Relaxed crystal structures

RbCu3S2 (C2/m), relaxed in r2SCAN+rVV10:
{"group": "C2/m", "cell": {"a": 14.501, "b": 3.861, "c": 8.398, "beta": 111.83}, "sites": [["Rb", "4i", 0.1361, 0, 0.0429], ["Cu", "4i", 0.0631, 0, 0.4111], ["Cu", "4i", 0.3101, 0, 0.5741], ["Cu", "4i", 0.4088, 0, 0.3666], ["S", "4i", 0.1905, 0, 0.6795], ["S", "4i", 0.475, 0, 0.7541]]}

RbAg3Se2 (C2/m), relaxed in r2SCAN+rVV10:
{"group": "C2/m", "cell": {"a": 16.501, "b": 4.353, "c": 8.878, "beta": 113.5}, "sites": [["Rb", "4i", 0.1359, 0, 0.0471], ["Ag", "4i", 0.0578, 0, 0.4051], ["Ag", "4i", 0.3112, 0, 0.5591], ["Ag", "4i", 0.4105, 0, 0.3577], ["Se", "4i", 0.1997, 0, 0.7024], ["Se", "4i", 0.4796, 0, 0.7855]]}

RbAu3Se2 (P-3m1), relaxed in r2SCAN+rVV10:
{"group": "P-3m1", "cell": {"a": 6.079, "c": 5.224}, "sites": [["Rb", "1a", 0, 0, 0], ["Au", "3f", 0.5, 0, 0.5], ["Se", "2d", "1/3", "2/3", 0.1693]]}

KCu3Se2 (C2/m), relaxed in r2SCAN+rVV10:
{"group": "C2/m", "cell": {"a": 15.074, "b": 3.966, "c": 8.316, "beta": 112.25}, "sites": [["K", "4i", 0.1363, 0, 0.0469], ["Cu", "4i", 0.0597, 0, 0.413], ["Cu", "4i", 0.3105, 0, 0.5515], ["Cu", "4i", 0.4146, 0, 0.3758], ["Se", "4i", 0.1978, 0, 0.6899], ["Se", "4i", 0.4774, 0, 0.7698]]}

NaCu3Se2 (C2/m), relaxed in r2SCAN+rVV10:
{"group": "C2/m", "cell": {"a": 14.916, "b": 3.901, "c": 8.315, "beta": 118.05}, "sites": [["Na", "4i", 0.1324, 0, 0.0719], ["Cu", "4i", 0.0523, 0, 0.4069], ["Cu", "4i", 0.3151, 0, 0.5548], ["Cu", "4i", 0.4085, 0, 0.3667], ["Se", "4i", 0.2092, 0, 0.6994], ["Se", "4i", 0.4958, 0, 0.7931]]}

NaCu3Se2 (C2/m), relaxed in r2SCAN+rVV10:
{"group": "C2/m", "cell": {"a": 14.907, "b": 3.939, "c": 8.927, "beta": 126.73}, "sites": [["Na", "4i", 0.6338, 0, 0.0654], ["Cu", "4i", 0.8826, 0, 0.4152], ["Cu", "4i", 0.7275, 0, 0.5626], ["Cu", "4i", 0.516, 0, 0.3701], ["Se", "4i", 0.9244, 0, 0.7274], ["Se", "4i", 0.6799, 0, 0.7822]]}

KCu3Se2 (C2/m), relaxed in r2SCAN+rVV10:
{"group": "C2/m", "cell": {"a": 15.072, "b": 4.046, "c": 9.377, "beta": 124.26}, "sites": [["K", "4i", 0.6321, 0, 0.0517], ["Cu", "4i", 0.8667, 0, 0.4283], ["Cu", "4i", 0.7394, 0, 0.5702], ["Cu", "4i", 0.5318, 0, 0.3875], ["Se", "4i", 0.9279, 0, 0.7263], ["Se", "4i", 0.66, 0, 0.7369]]}

LiCu3Se2 (C2/m), relaxed in r2SCAN+rVV10:
{"group": "C2/m", "cell": {"a": 14.925, "b": 3.831, "c": 8.384, "beta": 123.94}, "sites": [["Li", "4i", 0.1323, 0, 0.0812], ["Cu", "4i", 0.0445, 0, 0.4], ["Cu", "4i", 0.3222, 0, 0.5633], ["Cu", "4i", 0.4007, 0, 0.3552], ["Se", "4i", 0.2218, 0, 0.7068], ["Se", "4i", 0.5176, 0, 0.8187]]}

KAg3Se2 (C2/m), relaxed in r2SCAN+rVV10:
{"group": "C2/m", "cell": {"a": 16.408, "b": 4.325, "c": 8.742, "beta": 114.92}, "sites": [["K", "4i", 0.1352, 0, 0.0483], ["Ag", "4i", 0.0573, 0, 0.4047], ["Ag", "4i", 0.3118, 0, 0.5608], ["Ag", "4i", 0.4081, 0, 0.3527], ["Se", "4i", 0.2043, 0, 0.7133], ["Se", "4i", 0.4834, 0, 0.7937]]}

NaCu3Se2 (C2/m), relaxed in r2SCAN:
{"group": "C2/m", "cell": {"a": 14.996, "b": 3.916, "c": 8.478, "beta": 118.53}, "sites": [["Na", "4i", 0.1314, 0, 0.0793], ["Cu", "4i", 0.0504, 0, 0.4054], ["Cu", "4i", 0.3165, 0, 0.5551], ["Cu", "4i", 0.4083, 0, 0.3677], ["Se", "4i", 0.2088, 0, 0.6924], ["Se", "4i", 0.4983, 0, 0.7927]]}
